Relaxed structures from a DFT study of an adlayer of SiCl on Si-terminated CoSi2(111)

They can include metastable forms and reference structures, such as a clean host or a free molecule. Learned potentials proposed many of the starting structures, and made any amorphous part.

A slab (Cl6Co36Si78), relaxed in rev-vdW-DF2 with the first 54 atoms held:
120
Lattice="11.3475 0 0 -5.6737 9.8272 0 0 0 27.5" pbc="T T F"
Si 0 2.184 6
Si 3.783 2.184 6
Si 7.565 2.184 6
Si -1.891 5.46 6
Si 1.891 5.46 6
Si 5.674 5.46 6
Si -3.782 8.735 6
Si 0 8.735 6
Si 3.783 8.735 6
Co 1.891 1.092 6.772
Co 5.674 1.092 6.772
Co 9.456 1.092 6.772
Co 0 4.368 6.772
Co 3.783 4.368 6.772
Co 7.565 4.368 6.772
Co -1.891 7.643 6.772
Co 1.891 7.643 6.772
Co 5.674 7.643 6.772
Si 0 0 7.544
Si 3.783 0 7.544
Si 7.565 0 7.544
Si -1.891 3.276 7.544
Si 1.891 3.276 7.544
Si 5.674 3.276 7.544
Si -3.783 6.552 7.544
Si 0 6.552 7.544
Si 3.783 6.552 7.544
Si 1.891 1.092 9.088
Si 5.674 1.092 9.088
Si 9.456 1.092 9.088
Si 0 4.368 9.088
Si 3.783 4.368 9.088
Si 7.565 4.368 9.088
Si -1.891 7.643 9.088
Si 1.891 7.643 9.088
Si 5.674 7.643 9.088
Co 0 0 9.861
Co 3.783 0 9.861
Co 7.565 0 9.861
Co -1.891 3.276 9.861
Co 1.891 3.276 9.861
Co 5.674 3.276 9.861
Co -3.783 6.552 9.861
Co 0 6.552 9.861
Co 3.783 6.552 9.861
Si 0 2.184 10.633
Si 3.783 2.184 10.633
Si 7.565 2.184 10.633
Si -1.891 5.46 10.633
Si 1.891 5.46 10.633
Si 5.674 5.46 10.633
Si -3.782 8.735 10.633
Si 0 8.735 10.633
Si 3.783 8.735 10.633
Si 0.01 0.009 12.183
Si 3.783 0.022 12.167
Si 7.546 0.011 12.18
Si 1.891 3.276 12.176
Si 5.655 3.264 12.167
Si 9.458 3.262 12.176
Si 3.78 6.538 12.183
Si 0.013 6.557 12.176
Si 7.556 6.557 12.167
Co -1.889 5.458 12.891
Co 3.772 8.741 12.923
Co 0.003 2.189 12.982
Co 3.775 2.188 12.983
Co 7.55 2.197 12.967
Co 5.677 5.436 12.952
Co 1.888 5.454 12.982
Co -3.76 8.744 12.952
Co -0.019 8.742 12.967
Si 1.89 1.096 13.739
Si 5.656 1.102 13.734
Si 9.446 1.092 13.717
Si 3.778 4.367 13.739
Si 7.558 4.371 13.739
Si -1.898 7.648 13.739
Si 5.669 7.646 13.65
Si 1.886 7.652 13.717
Si 0.008 4.363 13.754
Si -1.896 5.462 15.061
Si 7.531 2.214 15.242
Si 5.68 5.459 15.229
Si -3.778 8.73 15.23
Si -0.044 8.75 15.242
Si 3.769 8.743 15.209
Si -0.024 2.149 15.275
Si 3.75 2.203 15.27
Si 1.91 5.498 15.275
Co 5.652 7.656 15.92
Co 1.862 1.078 16.133
Co 5.644 1.109 16.124
Co 9.392 1.102 16.071
Co 3.78 4.4 16.133
Co 1.851 7.694 16.071
Co -0.087 4.418 16.155
Co 7.648 4.437 16.173
Co -1.91 7.536 16.174
Si 7.509 0.032 16.7
Si 9.449 3.199 16.653
Si 0.063 6.596 16.654
Si 7.41 6.641 16.705
Si 1.789 3.335 16.759
Si 5.756 3.35 16.757
Si 3.845 6.588 16.779
Si -1.914 9.718 16.757
Si 5.673 9.755 16.779
Si -1.93 5.482 17.58
Si 9.526 0.253 18.228
Si 2.502 1.464 18.225
Si 5.001 1.481 18.224
Si 3.766 3.653 18.224
Si 2.652 8.003 18.228
Cl -1.932 5.483 19.659
Cl 9.417 1.414 19.942
Cl 1.593 7.517 19.942
Cl 1.772 1.008 20.091
Cl 5.753 1.047 20.085
Cl 3.795 4.513 20.091

A slab (Cl9Co36Si81), relaxed in rev-vdW-DF2 with the first 54 atoms held:
126
Lattice="11.3475 0 0 -5.6737 9.8272 0 0 0 27.5" pbc="T T F"
Si 0 2.184 6
Si 3.783 2.184 6
Si 7.565 2.184 6
Si -1.891 5.46 6
Si 1.891 5.46 6
Si 5.674 5.46 6
Si -3.782 8.735 6
Si 0 8.735 6
Si 3.783 8.735 6
Co 1.891 1.092 6.772
Co 5.674 1.092 6.772
Co 9.456 1.092 6.772
Co 0 4.368 6.772
Co 3.783 4.368 6.772
Co 7.565 4.368 6.772
Co -1.891 7.643 6.772
Co 1.891 7.643 6.772
Co 5.674 7.643 6.772
Si 0 0 7.544
Si 3.783 0 7.544
Si 7.565 0 7.544
Si -1.891 3.276 7.544
Si 1.891 3.276 7.544
Si 5.674 3.276 7.544
Si -3.783 6.552 7.544
Si 0 6.552 7.544
Si 3.783 6.552 7.544
Si 1.891 1.092 9.088
Si 5.674 1.092 9.088
Si 9.456 1.092 9.088
Si 0 4.368 9.088
Si 3.783 4.368 9.088
Si 7.565 4.368 9.088
Si -1.891 7.643 9.088
Si 1.891 7.643 9.088
Si 5.674 7.643 9.088
Co 0 0 9.861
Co 3.783 0 9.861
Co 7.565 0 9.861
Co -1.891 3.276 9.861
Co 1.891 3.276 9.861
Co 5.674 3.276 9.861
Co -3.783 6.552 9.861
Co 0 6.552 9.861
Co 3.783 6.552 9.861
Si 0 2.184 10.633
Si 3.783 2.184 10.633
Si 7.565 2.184 10.633
Si -1.891 5.46 10.633
Si 1.891 5.46 10.633
Si 5.674 5.46 10.633
Si -3.782 8.735 10.633
Si 0 8.735 10.633
Si 3.783 8.735 10.633
Si 3.78 0.004 12.171
Si 7.564 0 12.169
Si 11.343 0 12.171
Si -1.894 3.28 12.171
Si 1.89 3.276 12.17
Si 5.669 3.276 12.171
Si -3.783 6.552 12.17
Si -0.005 6.552 12.171
Si 3.78 6.555 12.171
Co -0.003 2.185 12.961
Co 3.78 2.185 12.971
Co 7.562 2.185 12.961
Co -1.894 5.461 12.97
Co 1.889 5.461 12.961
Co 5.671 5.461 12.961
Co -3.785 8.737 12.961
Co -0.003 8.737 12.961
Co 3.78 8.736 12.97
Si 1.888 1.094 13.717
Si 5.67 1.094 13.717
Si 9.452 1.093 13.717
Si -0.004 4.37 13.718
Si 3.778 4.369 13.717
Si 7.561 4.37 13.718
Si -1.895 7.645 13.718
Si 1.888 7.646 13.717
Si 5.67 7.645 13.718
Si -0.012 2.19 15.226
Si 3.771 2.19 15.232
Si 7.553 2.19 15.226
Si -1.902 5.466 15.233
Si 1.88 5.466 15.226
Si 5.662 5.467 15.226
Si -3.795 8.742 15.226
Si -0.011 8.742 15.226
Si 3.771 8.741 15.232
Co 1.877 1.098 16.116
Co 5.664 1.097 16.117
Co 9.444 1.1 16.115
Co -0.01 4.372 16.117
Co 3.77 4.377 16.115
Co 7.552 4.373 16.115
Co 1.877 7.649 16.116
Co 5.665 7.648 16.117
Co -1.903 7.652 16.115
Si 0.033 0.032 16.7
Si 7.511 0.031 16.697
Si 9.445 3.23 16.698
Si 1.838 3.307 16.697
Si 5.707 3.308 16.699
Si 3.771 6.506 16.7
Si 0.033 6.583 16.7
Si 7.512 6.582 16.697
Si -1.902 9.782 16.699
Si 9.443 0.359 18.214
Si 2.519 1.468 18.214
Si 5.018 1.47 18.215
Si 3.77 3.635 18.214
Si -0.655 4.745 18.215
Si 8.194 4.744 18.215
Si -1.903 6.911 18.214
Si 2.519 8.02 18.214
Si 5.019 8.021 18.215
Cl 1.778 1.042 20.084
Cl 5.76 1.041 20.085
Cl 9.443 1.214 20.084
Cl 0.088 4.317 20.084
Cl 7.451 4.316 20.084
Cl 3.769 4.49 20.084
Cl 1.778 7.593 20.084
Cl 5.76 7.592 20.084
Cl -1.904 7.765 20.085

A slab (Cl9Co36Si81), relaxed in rev-vdW-DF2 with the first 54 atoms held:
126
Lattice="11.3475 0 0 -5.6737 9.8272 0 0 0 27.5" pbc="T T F"
Si 0 2.184 6
Si 3.783 2.184 6
Si 7.565 2.184 6
Si -1.891 5.46 6
Si 1.891 5.46 6
Si 5.674 5.46 6
Si -3.782 8.735 6
Si 0 8.735 6
Si 3.783 8.735 6
Co 1.891 1.092 6.772
Co 5.674 1.092 6.772
Co 9.456 1.092 6.772
Co 0 4.368 6.772
Co 3.783 4.368 6.772
Co 7.565 4.368 6.772
Co -1.891 7.643 6.772
Co 1.891 7.643 6.772
Co 5.674 7.643 6.772
Si 0 0 7.544
Si 3.783 0 7.544
Si 7.565 0 7.544
Si -1.891 3.276 7.544
Si 1.891 3.276 7.544
Si 5.674 3.276 7.544
Si -3.783 6.552 7.544
Si 0 6.552 7.544
Si 3.783 6.552 7.544
Si 1.891 1.092 9.088
Si 5.674 1.092 9.088
Si 9.456 1.092 9.088
Si 0 4.368 9.088
Si 3.783 4.368 9.088
Si 7.565 4.368 9.088
Si -1.891 7.643 9.088
Si 1.891 7.643 9.088
Si 5.674 7.643 9.088
Co 0 0 9.861
Co 3.783 0 9.861
Co 7.565 0 9.861
Co -1.891 3.276 9.861
Co 1.891 3.276 9.861
Co 5.674 3.276 9.861
Co -3.783 6.552 9.861
Co 0 6.552 9.861
Co 3.783 6.552 9.861
Si 0 2.184 10.633
Si 3.783 2.184 10.633
Si 7.565 2.184 10.633
Si -1.891 5.46 10.633
Si 1.891 5.46 10.633
Si 5.674 5.46 10.633
Si -3.782 8.735 10.633
Si 0 8.735 10.633
Si 3.783 8.735 10.633
Si -1.884 3.283 12.174
Si 1.9 3.277 12.178
Si 5.684 3.271 12.178
Si -0.007 6.55 12.177
Si 3.781 6.545 12.173
Si 7.559 6.549 12.173
Si -5.657 9.826 12.176
Si -1.88 9.818 12.178
Si 1.908 9.817 12.17
Co 0.006 2.195 12.947
Co 7.586 2.177 12.939
Co 3.795 2.178 12.952
Co -1.901 5.46 12.962
Co 1.882 5.462 12.953
Co 5.663 5.451 12.956
Co -3.769 8.731 12.971
Co 0.017 8.73 12.951
Co 3.803 8.723 12.961
Si 1.892 1.088 13.714
Si 5.691 1.089 13.708
Si 9.473 1.085 13.706
Si -0.016 4.377 13.722
Si 3.768 4.364 13.723
Si 7.558 4.362 13.713
Si -1.881 7.642 13.732
Si 1.904 7.646 13.72
Si 5.696 7.636 13.732
Si -0.014 2.217 15.216
Si 3.77 2.161 15.222
Si 7.59 2.178 15.195
Si 5.649 5.446 15.225
Si -1.948 5.471 15.248
Si 1.856 5.471 15.221
Si 0.017 8.749 15.223
Si 3.835 8.715 15.225
Si -3.731 8.733 15.278
Co 1.857 1.122 16.062
Co 5.699 1.095 16.072
Co 9.491 1.084 16.079
Co -0.04 4.407 16.103
Co 3.71 4.378 16.099
Co 7.494 4.35 16.071
Co 5.719 7.608 16.133
Co -1.848 7.688 16.101
Co 1.912 7.662 16.115
Si 0.069 0.01 16.685
Si 7.568 0.026 16.694
Si 1.787 3.299 16.696
Si 5.598 3.302 16.688
Si 3.796 6.499 16.694
Si 0.04 6.611 16.703
Si 3.812 0.013 16.779
Si 9.446 3.237 16.761
Si 7.58 6.509 16.781
Si 9.509 0.355 18.196
Si 2.638 1.452 18.226
Si 6.357 1.551 18.215
Si 3.743 3.544 18.225
Si 7.606 3.552 18.221
Si -0.742 4.77 18.239
Si 2.576 7.987 18.214
Si 5.072 8.003 18.223
Si -1.939 6.803 18.252
Cl 1.715 0.996 20.015
Cl 0.16 4.276 20.025
Cl 3.78 4.552 20.022
Cl 5.633 0.969 20.059
Cl 9.505 1.164 20.088
Cl 7.467 4.476 20.068
Cl 1.793 7.612 20.071
Cl 5.754 7.612 20.116
Cl -1.915 7.789 20.062

A slab (Cl10Co36Si82), relaxed in rev-vdW-DF2 with the first 54 atoms held:
128
Lattice="11.3475 0 0 -5.6737 9.8272 0 0 0 27.5" pbc="T T F"
Si 0 2.184 6
Si 3.783 2.184 6
Si 7.565 2.184 6
Si -1.891 5.46 6
Si 1.891 5.46 6
Si 5.674 5.46 6
Si -3.782 8.735 6
Si 0 8.735 6
Si 3.783 8.735 6
Co 1.891 1.092 6.772
Co 5.674 1.092 6.772
Co 9.456 1.092 6.772
Co 0 4.368 6.772
Co 3.783 4.368 6.772
Co 7.565 4.368 6.772
Co -1.891 7.643 6.772
Co 1.891 7.643 6.772
Co 5.674 7.643 6.772
Si 0 0 7.544
Si 3.783 0 7.544
Si 7.565 0 7.544
Si -1.891 3.276 7.544
Si 1.891 3.276 7.544
Si 5.674 3.276 7.544
Si -3.783 6.552 7.544
Si 0 6.552 7.544
Si 3.783 6.552 7.544
Si 1.891 1.092 9.088
Si 5.674 1.092 9.088
Si 9.456 1.092 9.088
Si 0 4.368 9.088
Si 3.783 4.368 9.088
Si 7.565 4.368 9.088
Si -1.891 7.643 9.088
Si 1.891 7.643 9.088
Si 5.674 7.643 9.088
Co 0 0 9.861
Co 3.783 0 9.861
Co 7.565 0 9.861
Co -1.891 3.276 9.861
Co 1.891 3.276 9.861
Co 5.674 3.276 9.861
Co -3.783 6.552 9.861
Co 0 6.552 9.861
Co 3.783 6.552 9.861
Si 0 2.184 10.633
Si 3.783 2.184 10.633
Si 7.565 2.184 10.633
Si -1.891 5.46 10.633
Si 1.891 5.46 10.633
Si 5.674 5.46 10.633
Si -3.782 8.735 10.633
Si 0 8.735 10.633
Si 3.783 8.735 10.633
Si -1.885 3.277 12.168
Si 1.91 3.289 12.176
Si 5.673 3.28 12.175
Si 7.548 6.549 12.174
Si 0.002 6.555 12.173
Si 3.783 6.552 12.174
Si -5.665 9.814 12.176
Si -1.884 9.82 12.18
Si 1.901 9.81 12.17
Co 0.016 2.188 12.921
Co 7.576 2.179 12.925
Co -1.904 5.462 12.93
Co 3.795 2.185 12.966
Co 1.898 5.48 12.971
Co 5.654 5.458 12.978
Co -3.776 8.722 12.974
Co 0.013 8.726 12.972
Co 3.793 8.719 12.981
Si 1.898 1.081 13.69
Si 5.686 1.083 13.71
Si 9.472 1.088 13.68
Si -0.004 4.379 13.671
Si 7.553 4.367 13.698
Si -1.885 7.642 13.721
Si 3.763 4.367 13.761
Si 5.686 7.641 13.756
Si 1.898 7.652 13.77
Si 3.791 2.144 15.233
Si 0.027 2.21 15.174
Si 7.567 2.17 15.169
Si -1.954 5.494 15.204
Si 1.869 5.488 15.254
Si 5.634 5.46 15.257
Si -3.752 8.719 15.277
Si 0.008 8.732 15.256
Si 3.805 8.719 15.254
Co 1.868 1.107 16.039
Co 9.485 1.129 16.031
Co -0.053 4.423 16.012
Co 5.72 1.092 16.078
Co 7.503 4.341 16.074
Co -1.882 7.64 16.076
Co 3.693 4.38 16.184
Co 5.682 7.612 16.177
Co 1.88 7.676 16.218
Si -1.9 3.295 16.505
Si 5.597 3.293 16.648
Si 0.061 0.033 16.669
Si 7.581 0.06 16.729
Si 1.794 3.244 16.729
Si -0.027 6.57 16.728
Si 3.763 6.507 16.782
Si 7.562 6.522 16.783
Si -1.839 9.785 16.753
Si 9.551 0.461 18.163
Si 2.68 1.344 18.191
Si 6.392 1.661 18.246
Si 3.796 3.422 18.271
Si 7.595 3.717 18.284
Si 0.281 4.204 18.259
Si -1.964 6.739 18.316
Si 2.589 8.103 18.325
Si 5.056 8.076 18.268
Si -1.752 4.494 19.276
Cl 1.251 5.637 19.465
Cl 6.581 4.924 19.692
Cl 1.723 1.012 19.988
Cl 9.643 1.334 20.03
Cl -1.895 8 19.959
Cl 5.633 1.089 20.079
Cl 3.705 4.005 20.246
Cl 5.706 7.923 20.206
Cl 2.079 8.35 20.319
Cl -1.693 4.571 21.34

A slab (Cl10Co36Si82), relaxed in rev-vdW-DF2 with the first 54 atoms held:
128
Lattice="11.3475 0 0 -5.6737 9.8272 0 0 0 27.5" pbc="T T F"
Si 0 2.184 6
Si 3.783 2.184 6
Si 7.565 2.184 6
Si -1.891 5.46 6
Si 1.891 5.46 6
Si 5.674 5.46 6
Si -3.782 8.735 6
Si 0 8.735 6
Si 3.783 8.735 6
Co 1.891 1.092 6.772
Co 5.674 1.092 6.772
Co 9.456 1.092 6.772
Co 0 4.368 6.772
Co 3.783 4.368 6.772
Co 7.565 4.368 6.772
Co -1.891 7.643 6.772
Co 1.891 7.643 6.772
Co 5.674 7.643 6.772
Si 0 0 7.544
Si 3.783 0 7.544
Si 7.565 0 7.544
Si -1.891 3.276 7.544
Si 1.891 3.276 7.544
Si 5.674 3.276 7.544
Si -3.783 6.552 7.544
Si 0 6.552 7.544
Si 3.783 6.552 7.544
Si 1.891 1.092 9.088
Si 5.674 1.092 9.088
Si 9.456 1.092 9.088
Si 0 4.368 9.088
Si 3.783 4.368 9.088
Si 7.565 4.368 9.088
Si -1.891 7.643 9.088
Si 1.891 7.643 9.088
Si 5.674 7.643 9.088
Co 0 0 9.861
Co 3.783 0 9.861
Co 7.565 0 9.861
Co -1.891 3.276 9.861
Co 1.891 3.276 9.861
Co 5.674 3.276 9.861
Co -3.783 6.552 9.861
Co 0 6.552 9.861
Co 3.783 6.552 9.861
Si 0 2.184 10.633
Si 3.783 2.184 10.633
Si 7.565 2.184 10.633
Si -1.891 5.46 10.633
Si 1.891 5.46 10.633
Si 5.674 5.46 10.633
Si -3.782 8.735 10.633
Si 0 8.735 10.633
Si 3.783 8.735 10.633
Si 0 0.002 12.169
Si 3.779 0.005 12.175
Si 1.889 3.287 12.171
Si 5.656 3.287 12.172
Si 9.447 3.279 12.167
Si 0.006 6.551 12.172
Si 3.78 6.552 12.169
Si 7.557 6.551 12.169
Si 1.899 9.818 12.168
Co 7.547 2.181 12.935
Co -0.004 2.199 12.953
Co 3.771 2.193 12.976
Co -1.888 5.46 12.951
Co 1.898 5.464 12.986
Co 5.662 5.47 12.982
Co -3.787 8.733 12.971
Co 0.008 8.739 12.958
Co 3.793 8.724 12.979
Si 1.88 1.091 13.709
Si 5.661 1.096 13.711
Si 9.446 1.093 13.676
Si 0.001 4.38 13.727
Si 7.56 4.368 13.687
Si -1.89 7.643 13.702
Si 1.895 7.649 13.73
Si 3.782 4.373 13.758
Si 5.676 7.644 13.755
Si -0.018 2.215 15.217
Si 3.74 2.192 15.235
Si 7.525 2.205 15.193
Si -1.89 5.485 15.212
Si -3.791 8.714 15.247
Si -0.007 8.743 15.219
Si 3.794 8.726 15.245
Si 1.897 5.467 15.259
Si 5.655 5.474 15.255
Co 9.433 1.118 16.018
Co 7.571 4.396 16.048
Co 1.854 1.098 16.089
Co 5.64 1.108 16.103
Co -1.877 7.645 16.072
Co 1.901 7.657 16.138
Co -0.013 4.391 16.163
Co 3.788 4.374 16.207
Co 5.691 7.644 16.217
Si 9.432 3.251 16.622
Si 0.013 0.049 16.676
Si 7.495 0.057 16.658
Si 1.821 3.299 16.727
Si 5.708 3.273 16.748
Si -3.762 6.551 16.744
Si 0.029 6.622 16.687
Si -1.921 9.754 16.696
Si 3.787 6.512 16.774
Si 9.402 0.401 18.098
Si 2.458 1.411 18.19
Si 4.963 1.388 18.203
Si -1.887 6.779 18.249
Si 2.511 8.078 18.233
Si 3.698 3.544 18.282
Si 7.235 4.271 18.266
Si -0.486 4.756 18.304
Si 4.992 8.109 18.305
Si 9.113 3.701 19.439
Cl 6.304 5.583 19.598
Cl 0.851 4.824 19.889
Cl 9.333 1.352 20.037
Cl -1.938 7.841 20.024
Cl 5.744 1.038 20.073
Cl 1.707 1.091 20.073
Cl 1.802 7.925 20.155
Cl 3.769 3.985 20.297
Cl 5.405 8.316 20.339
Cl -2.287 4.205 21.453

A slab (Cl10Co36Si82), relaxed in rev-vdW-DF2 with the first 54 atoms held:
128
Lattice="11.3475 0 0 -5.6737 9.8272 0 0 0 27.5" pbc="T T F"
Si 0 2.184 6
Si 3.783 2.184 6
Si 7.565 2.184 6
Si -1.891 5.46 6
Si 1.891 5.46 6
Si 5.674 5.46 6
Si -3.782 8.735 6
Si 0 8.735 6
Si 3.783 8.735 6
Co 1.891 1.092 6.772
Co 5.674 1.092 6.772
Co 9.456 1.092 6.772
Co 0 4.368 6.772
Co 3.783 4.368 6.772
Co 7.565 4.368 6.772
Co -1.891 7.643 6.772
Co 1.891 7.643 6.772
Co 5.674 7.643 6.772
Si 0 0 7.544
Si 3.783 0 7.544
Si 7.565 0 7.544
Si -1.891 3.276 7.544
Si 1.891 3.276 7.544
Si 5.674 3.276 7.544
Si -3.783 6.552 7.544
Si 0 6.552 7.544
Si 3.783 6.552 7.544
Si 1.891 1.092 9.088
Si 5.674 1.092 9.088
Si 9.456 1.092 9.088
Si 0 4.368 9.088
Si 3.783 4.368 9.088
Si 7.565 4.368 9.088
Si -1.891 7.643 9.088
Si 1.891 7.643 9.088
Si 5.674 7.643 9.088
Co 0 0 9.861
Co 3.783 0 9.861
Co 7.565 0 9.861
Co -1.891 3.276 9.861
Co 1.891 3.276 9.861
Co 5.674 3.276 9.861
Co -3.783 6.552 9.861
Co 0 6.552 9.861
Co 3.783 6.552 9.861
Si 0 2.184 10.633
Si 3.783 2.184 10.633
Si 7.565 2.184 10.633
Si -1.891 5.46 10.633
Si 1.891 5.46 10.633
Si 5.674 5.46 10.633
Si -3.782 8.735 10.633
Si 0 8.735 10.633
Si 3.783 8.735 10.633
Si 3.79 0.003 12.17
Si 11.341 0.001 12.171
Si -1.886 3.279 12.17
Si 1.895 3.287 12.169
Si 5.669 3.277 12.166
Si -3.781 6.56 12.168
Si -0.004 6.553 12.167
Si 3.769 6.558 12.168
Si 1.886 9.821 12.168
Co 7.565 2.179 12.943
Co 5.665 5.468 12.943
Co 0.007 2.192 12.967
Co 3.786 2.189 12.97
Co -1.889 5.464 12.97
Co 1.879 5.469 12.983
Co -3.776 8.743 12.967
Co 0 8.723 12.981
Co 3.773 8.733 12.98
Si 1.897 1.1 13.714
Si 5.676 1.087 13.711
Si 9.458 1.094 13.702
Si -0.008 4.372 13.73
Si 3.776 4.377 13.712
Si 7.558 4.369 13.678
Si -1.896 7.642 13.73
Si 5.671 7.65 13.705
Si 1.889 7.645 13.758
Si 0.009 2.193 15.231
Si 3.783 2.196 15.231
Si 7.554 2.171 15.203
Si -1.91 5.462 15.233
Si 1.862 5.487 15.249
Si 5.644 5.479 15.204
Si -0.001 8.717 15.248
Si 3.768 8.741 15.243
Si -3.781 8.76 15.231
Co 7.513 4.353 16.037
Co 1.929 1.126 16.134
Co 5.695 1.081 16.124
Co 9.465 1.104 16.083
Co 3.772 4.41 16.125
Co -1.906 7.634 16.148
Co 5.676 7.667 16.086
Co -0.029 4.38 16.151
Co 1.877 7.647 16.228
Si 5.672 3.286 16.625
Si 7.554 0.04 16.712
Si 0.079 0.059 16.701
Si 9.419 3.23 16.658
Si 1.827 3.3 16.671
Si 3.803 6.537 16.721
Si 7.496 6.565 16.658
Si -1.912 9.777 16.678
Si 0.025 6.578 16.771
Si 8.134 4.717 18.124
Si 9.5 0.401 18.192
Si -1.972 6.862 18.246
Si 5.084 8.053 18.194
Si 5.208 1.073 18.283
Si 2.708 1.583 18.258
Si 3.5 4.019 18.286
Si -0.74 4.713 18.251
Si 2.615 8.076 18.322
Si 5.152 3.012 19.525
Cl 2.498 5.074 19.75
Cl 0.005 9.538 19.762
Cl 1.768 1.044 20.02
Cl 9.419 1.28 20.044
Cl 5.816 7.551 20.045
Cl 7.397 4.302 20.07
Cl -0.433 4.206 20.224
Cl -2.234 7.416 20.211
Cl 2.426 7.96 20.393
Cl 4.776 2.791 21.553

A slab (Cl11Co36Si83), relaxed in rev-vdW-DF2 with the first 54 atoms held:
130
Lattice="11.3475 0 0 -5.6737 9.8272 0 0 0 27.5" pbc="T T F"
Si 0 2.184 6
Si 3.783 2.184 6
Si 7.565 2.184 6
Si -1.891 5.46 6
Si 1.891 5.46 6
Si 5.674 5.46 6
Si -3.782 8.735 6
Si 0 8.735 6
Si 3.783 8.735 6
Co 1.891 1.092 6.772
Co 5.674 1.092 6.772
Co 9.456 1.092 6.772
Co 0 4.368 6.772
Co 3.783 4.368 6.772
Co 7.565 4.368 6.772
Co -1.891 7.643 6.772
Co 1.891 7.643 6.772
Co 5.674 7.643 6.772
Si 0 0 7.544
Si 3.783 0 7.544
Si 7.565 0 7.544
Si -1.891 3.276 7.544
Si 1.891 3.276 7.544
Si 5.674 3.276 7.544
Si -3.783 6.552 7.544
Si 0 6.552 7.544
Si 3.783 6.552 7.544
Si 1.891 1.092 9.088
Si 5.674 1.092 9.088
Si 9.456 1.092 9.088
Si 0 4.368 9.088
Si 3.783 4.368 9.088
Si 7.565 4.368 9.088
Si -1.891 7.643 9.088
Si 1.891 7.643 9.088
Si 5.674 7.643 9.088
Co 0 0 9.861
Co 3.783 0 9.861
Co 7.565 0 9.861
Co -1.891 3.276 9.861
Co 1.891 3.276 9.861
Co 5.674 3.276 9.861
Co -3.783 6.552 9.861
Co 0 6.552 9.861
Co 3.783 6.552 9.861
Si 0 2.184 10.633
Si 3.783 2.184 10.633
Si 7.565 2.184 10.633
Si -1.891 5.46 10.633
Si 1.891 5.46 10.633
Si 5.674 5.46 10.633
Si -3.782 8.735 10.633
Si 0 8.735 10.633
Si 3.783 8.735 10.633
Si 3.787 -0.001 12.174
Si 11.341 0.004 12.176
Si -1.894 3.282 12.169
Si 1.888 3.291 12.173
Si 5.673 3.282 12.167
Si -3.785 6.56 12.168
Si -0.006 6.557 12.167
Si 3.774 6.565 12.172
Si 1.892 9.826 12.172
Co 7.561 2.181 12.947
Co 5.664 5.466 12.946
Co -0.008 2.198 12.969
Co 3.789 2.193 12.954
Co -1.889 5.467 12.962
Co 1.875 5.473 12.974
Co -3.781 8.733 12.97
Co 0 8.725 12.972
Co 3.782 8.742 12.994
Si 1.893 1.102 13.686
Si 5.674 1.088 13.707
Si 9.449 1.1 13.726
Si -0.013 4.376 13.736
Si 3.772 4.381 13.708
Si 7.557 4.37 13.687
Si -1.896 7.641 13.734
Si 5.67 7.643 13.728
Si 1.896 7.654 13.751
Si -0.018 2.186 15.24
Si 3.801 2.213 15.215
Si 7.54 2.193 15.21
Si -1.911 5.47 15.225
Si 1.857 5.506 15.238
Si 5.652 5.463 15.211
Si -3.809 8.75 15.24
Si 0.006 8.714 15.237
Si 3.79 8.759 15.268
Co 1.918 1.129 16.05
Co 7.523 4.362 16.042
Co 5.691 1.083 16.105
Co 9.45 1.138 16.141
Co 3.764 4.417 16.104
Co 5.693 7.645 16.143
Co -0.028 4.407 16.154
Co -1.89 7.634 16.151
Co 1.899 7.667 16.21
Si 1.824 3.298 16.608
Si -1.923 9.79 16.607
Si 7.536 0.025 16.68
Si 0.082 0.066 16.743
Si 5.692 3.305 16.718
Si 9.427 3.267 16.681
Si 3.773 6.543 16.683
Si 7.525 6.559 16.679
Si 0.062 6.608 16.788
Si 2.751 1.616 18.148
Si 8.148 4.731 18.156
Si 9.193 0.761 18.335
Si 5.191 0.995 18.27
Si 3.432 4.044 18.272
Si -0.714 4.722 18.279
Si -1.962 6.89 18.274
Si 5.227 7.625 18.336
Si 2.76 8.171 18.329
Si 5.181 3.022 19.374
Si 5.389 9.696 19.372
Cl 2.236 4.971 19.676
Cl -0.272 9.324 19.675
Cl 8.014 1.5 19.897
Cl 5.282 6.247 19.909
Cl 1.939 1.153 20.038
Cl -0.522 3.723 20.09
Cl 7.64 4.444 20.14
Cl -2.737 7.563 20.08
Cl 2.292 7.905 20.334
Cl 4.951 2.889 21.44
Cl 5.185 9.574 21.451
